Relaxed structures: R-3m RbTmS2(10-11) on Fm-3m PrN(100)

4 cells of RbTmS2(10-11) on 9 of PrN(100), with [1-210] along [01-3]; the film is strained by +4.2% and −4.6% in the plane and +0.2% along its normal. The learned potential PET-MAD placed the film on the substrate, for up to three pairs of terminations. DFT then relaxed up to 6 Å on each side of the interface, with the rest of the substrate held and the rest of the film rigid, and the same atoms of each slab alone.

The interface (81 N, 81 Pr, 24 Rb, 48 S and 24 Tm atoms), relaxed in r2SCAN+rVV10:
258
Lattice="3.6786 7.3572 0 -14.7145 3.6786 0 0 0 57.6" pbc="T T F"
Pr 0.002 0.002 6.668
Pr -11.034 3.68 6.668
Pr -7.356 3.68 6.668
Pr -3.677 3.68 6.668
Pr 0.002 3.68 6.668
Pr -11.034 7.359 6.668
Pr -7.356 7.359 6.668
Pr -3.677 7.359 6.668
Pr 0.002 7.359 6.668
N -5.522 1.831 6.777
N -1.843 1.831 6.777
N -12.879 5.51 6.777
N -9.201 5.51 6.777
N -5.522 5.51 6.777
N -1.843 5.51 6.777
N 1.835 5.51 6.777
N -9.201 9.188 6.777
N -5.522 9.188 6.777
N -0.003 0.002 9.143
N -11.038 3.681 9.143
N -7.36 3.681 9.143
N -3.681 3.681 9.143
N -0.003 3.681 9.143
N -11.038 7.36 9.143
N -7.36 7.36 9.143
N -3.681 7.36 9.143
N -0.003 7.36 9.143
Pr -5.516 1.839 9.233
Pr -1.838 1.839 9.233
Pr -12.874 5.518 9.233
Pr -9.195 5.518 9.233
Pr -5.516 5.518 9.233
Pr -1.838 5.518 9.233
Pr 1.841 5.518 9.233
Pr -9.195 9.196 9.233
Pr -5.516 9.196 9.233
Pr 0 0 11.866
N -5.518 1.839 11.866
N -1.839 1.839 11.866
Pr -11.036 3.679 11.866
Pr -7.357 3.679 11.866
Pr -3.679 3.679 11.866
Pr 0 3.679 11.866
N -12.875 5.518 11.866
N -9.197 5.518 11.866
N -5.518 5.518 11.866
N -1.839 5.518 11.866
N 1.839 5.518 11.866
Pr -11.036 7.357 11.866
Pr -7.357 7.357 11.866
Pr -3.679 7.357 11.866
Pr 0 7.357 11.866
N -9.197 9.197 11.866
N -5.518 9.197 11.866
N 0 0 14.467
Pr -5.518 1.839 14.467
Pr -1.839 1.839 14.467
N -11.036 3.679 14.467
N -7.357 3.679 14.467
N -3.679 3.679 14.467
N 0 3.679 14.467
Pr -12.875 5.518 14.467
Pr -9.197 5.518 14.467
Pr -5.518 5.518 14.467
Pr -1.839 5.518 14.467
Pr 1.839 5.518 14.467
N -11.036 7.357 14.467
N -7.357 7.357 14.467
N -3.679 7.357 14.467
N 0 7.357 14.467
Pr -9.197 9.197 14.467
Pr -5.518 9.197 14.467
Pr 0 0 17.069
N -5.518 1.839 17.069
N -1.839 1.839 17.069
Pr -11.036 3.679 17.069
Pr -7.357 3.679 17.069
Pr -3.679 3.679 17.069
Pr 0 3.679 17.069
N -12.875 5.518 17.069
N -9.197 5.518 17.069
N -5.518 5.518 17.069
N -1.839 5.518 17.069
N 1.839 5.518 17.069
Pr -11.036 7.357 17.069
Pr -7.357 7.357 17.069
Pr -3.679 7.357 17.069
Pr 0 7.357 17.069
N -9.197 9.197 17.069
N -5.518 9.197 17.069
N 0 0 19.67
Pr -5.518 1.839 19.67
Pr -1.839 1.839 19.67
N -11.036 3.679 19.67
N -7.357 3.679 19.67
N -3.679 3.679 19.67
N 0 3.679 19.67
Pr -12.875 5.518 19.67
Pr -9.197 5.518 19.67
Pr -5.518 5.518 19.67
Pr -1.839 5.518 19.67
Pr 1.839 5.518 19.67
N -11.036 7.357 19.67
N -7.357 7.357 19.67
N -3.679 7.357 19.67
N 0 7.357 19.67
Pr -9.197 9.197 19.67
Pr -5.518 9.197 19.67
Pr 0 0 22.271
N -5.518 1.839 22.271
N -1.839 1.839 22.271
Pr -11.036 3.679 22.271
Pr -7.357 3.679 22.271
Pr -3.679 3.679 22.271
Pr 0 3.679 22.271
N -12.875 5.518 22.271
N -9.197 5.518 22.271
N -5.518 5.518 22.271
N -1.839 5.518 22.271
N 1.839 5.518 22.271
Pr -11.036 7.357 22.271
Pr -7.357 7.357 22.271
Pr -3.679 7.357 22.271
Pr 0 7.357 22.271
N -9.197 9.197 22.271
N -5.518 9.197 22.271
Pr -1.866 1.839 24.912
Pr -5.479 1.871 24.88
N -3.664 3.699 24.898
N -0.009 3.686 24.942
Pr -12.856 5.516 24.905
Pr -9.231 5.506 24.892
Pr -5.495 5.505 24.901
Pr -1.853 5.525 24.872
Pr 1.851 5.517 24.884
N -11.055 7.33 24.9
N -7.351 7.36 24.926
N 0.02 7.377 24.94
Pr -9.219 9.185 24.867
Pr -5.508 9.213 24.896
N -11.038 3.67 24.965
N -7.363 3.684 24.951
N 3.663 7.34 24.952
N -3.665 7.368 24.953
N -5.489 1.903 27.264
Pr -0.016 3.724 27.32
N -12.91 5.483 27.348
N -9.19 5.485 27.314
N -1.802 5.525 27.3
N 1.829 5.502 27.327
Pr -7.388 7.356 27.319
N -9.216 9.119 27.254
N -1.833 1.822 27.404
Pr -7.35 3.697 27.434
N -5.521 5.56 27.356
Pr -3.584 7.405 27.374
N -5.51 9.176 27.385
Pr -11.034 10.968 27.398
Pr -11.072 3.651 27.477
Pr -11.026 7.326 27.543
Pr -0.004 7.372 27.474
Pr -3.694 3.714 27.569
Rb 0.617 2.004 30.141
Rb -5.323 7.115 30.166
S -1.995 8.048 30.63
S -3.788 4.38 30.682
S -11.081 6.434 30.681
S -9.17 10.159 30.671
Tm -3.613 1.998 31.766
Tm -10.823 4.024 31.824
Tm -1.711 5.71 31.754
Tm -9.095 7.737 31.808
S -1.182 3.102 32.589
S -8.481 5.128 32.573
S 0.655 6.81 32.561
S -6.667 8.718 32.606
Rb -7.34 2.059 33.099
Rb -0.029 0.073 33.248
Rb 1.83 3.867 33.22
Rb -5.512 5.557 33.331
S -4.397 2.539 34.196
S -11.736 4.45 34.207
S -2.553 6.23 34.176
S -9.909 8.133 34.227
Tm -2.045 3.667 35.082
Tm -9.393 5.541 35.089
Tm -0.217 7.344 35.074
Tm -7.55 9.217 35.101
S -1.584 1.16 35.985
S -8.941 2.999 35.985
S 0.255 4.838 35.985
S -7.102 6.678 35.985
Rb -5.993 3.574 36.776
Rb -13.351 5.413 36.776
Rb -4.154 7.253 36.776
Rb -11.511 9.092 36.776
S -3.044 4.143 37.565
S -10.402 5.982 37.565
S -1.205 7.821 37.565
S -8.562 9.661 37.565
Tm -2.559 1.605 38.482
Tm -9.916 3.445 38.482
Tm -0.72 5.284 38.482
Tm -8.077 7.123 38.482
S -0.233 2.753 39.401
S -7.59 4.592 39.401
S 1.606 6.431 39.401
S -5.751 8.271 39.401
Rb -4.642 5.167 40.192
Rb -12 7.006 40.192
Rb -2.803 8.845 40.192
Rb -10.16 10.685 40.192
S -3.533 2.057 40.98
S -10.89 3.896 40.98
S -1.694 5.735 40.98
S -9.051 7.575 40.98
Tm -1.208 3.198 41.897
Tm -8.566 5.038 41.897
Tm 0.631 6.877 41.897
Tm -6.726 8.716 41.897
S -0.721 0.667 42.816
S -8.078 2.506 42.816
S 1.118 4.346 42.816
S -6.239 6.185 42.816
Rb -5.131 3.081 43.607
Rb -12.488 4.92 43.607
Rb -3.292 6.76 43.607
Rb -10.649 8.599 43.607
S -2.182 3.65 44.396
S -9.539 5.489 44.396
S -0.343 7.328 44.396
S -7.7 9.168 44.396
Tm -1.696 1.11 45.352
Tm -9.069 2.965 45.359
Tm 0.127 4.805 45.359
Tm -7.214 6.628 45.352
S 0.692 2.211 46.21
S -6.67 4.029 46.217
S 2.527 5.868 46.217
S -4.826 7.729 46.21
Rb -3.695 4.608 47.243
Rb -11.045 6.537 47.223
Rb -1.848 8.377 47.223
Rb -9.213 10.126 47.243
S -2.546 1.583 47.913
S -8.064 7.101 47.913
S -9.929 3.502 47.973
S -0.733 5.341 47.973
Tm -0.144 2.657 48.672
Tm -7.418 4.479 48.711
Tm 1.779 6.318 48.711
Tm -5.662 8.175 48.672
S -7.268 2.053 49.832
S -14.551 3.943 49.804
S 1.928 3.892 49.832
S -5.354 5.782 49.804
Rb -11.644 4.741 50.83
Rb -2.447 6.581 50.83

The strained slab of R-3m RbTmS2(10-11) alone (24 Rb, 48 S and 24 Tm atoms), relaxed in r2SCAN+rVV10:
96
Lattice="3.6786 7.3572 0 -14.7145 3.6786 0 0 0 34.56" pbc="T T F"
Rb 0.658 1.872 6.735
Rb -4.859 7.388 6.733
S -3.727 4.548 7.773
S -11.146 6.339 7.788
S -1.949 8.178 7.788
S -9.245 10.067 7.774
Tm -3.6 2.139 8.882
Tm -10.884 3.968 8.912
Tm -1.688 5.807 8.912
Tm -9.118 7.657 8.882
S -1.124 3.137 9.593
S -6.642 8.655 9.593
S -8.511 5.056 9.651
S 0.685 6.895 9.651
Rb 0.002 0.103 10.308
Rb -7.343 2.043 10.272
Rb 1.854 3.882 10.272
Rb -5.516 5.62 10.308
S -4.356 2.586 11.308
S -11.718 4.402 11.314
S -2.522 6.241 11.314
S -9.874 8.105 11.308
Tm -1.992 3.666 12.164
Tm -9.363 5.518 12.166
Tm -0.166 7.357 12.166
Tm -7.51 9.184 12.164
S -1.537 1.15 13.071
S -8.895 2.989 13.071
S 0.302 4.828 13.071
S -7.055 6.668 13.071
Rb -5.947 3.564 13.862
Rb -13.304 5.403 13.862
Rb -4.108 7.242 13.862
Rb -11.465 9.082 13.862
S -2.998 4.133 14.651
S -10.355 5.972 14.651
S -1.159 7.811 14.651
S -8.516 9.65 14.651
Tm -2.513 1.595 15.568
Tm -9.87 3.435 15.568
Tm -0.674 5.274 15.568
Tm -8.031 7.113 15.568
S -0.186 2.743 16.487
S -7.544 4.582 16.487
S 1.653 6.421 16.487
S -5.704 8.261 16.487
Rb -4.596 5.157 17.278
Rb -11.953 6.996 17.278
Rb -2.757 8.835 17.278
Rb -10.114 10.675 17.278
S -3.486 2.047 18.067
S -10.844 3.886 18.067
S -1.647 5.725 18.067
S -9.004 7.565 18.067
Tm -1.162 3.188 18.984
Tm -8.519 5.028 18.984
Tm 0.677 6.867 18.984
Tm -6.68 8.706 18.984
S -0.675 0.657 19.903
S -8.032 2.496 19.903
S 1.165 4.335 19.903
S -6.193 6.175 19.903
Rb -5.084 3.071 20.694
Rb -12.441 4.91 20.694
Rb -3.245 6.75 20.694
Rb -10.602 8.589 20.694
S -2.135 3.64 21.483
S -9.493 5.479 21.483
S -0.296 7.318 21.483
S -7.653 9.158 21.483
Tm -1.65 1.1 22.438
Tm -9.023 2.955 22.446
Tm 0.174 4.795 22.446
Tm -7.168 6.618 22.438
S 0.739 2.201 23.296
S -6.623 4.019 23.303
S 2.573 5.858 23.303
S -4.779 7.719 23.296
Rb -3.648 4.598 24.33
Rb -10.998 6.527 24.309
Rb -1.802 8.367 24.309
Rb -9.166 10.116 24.33
S -2.499 1.573 25
S -8.017 7.091 25
S -9.883 3.492 25.059
S -0.686 5.331 25.059
Tm -0.098 2.647 25.758
Tm -7.371 4.469 25.797
Tm 1.825 6.308 25.797
Tm -5.616 8.165 25.758
S -7.222 2.043 26.918
S -14.504 3.933 26.89
S -5.307 5.772 26.89
S -12.74 7.561 26.918
Rb -11.597 4.731 27.916
Rb -2.401 6.571 27.916
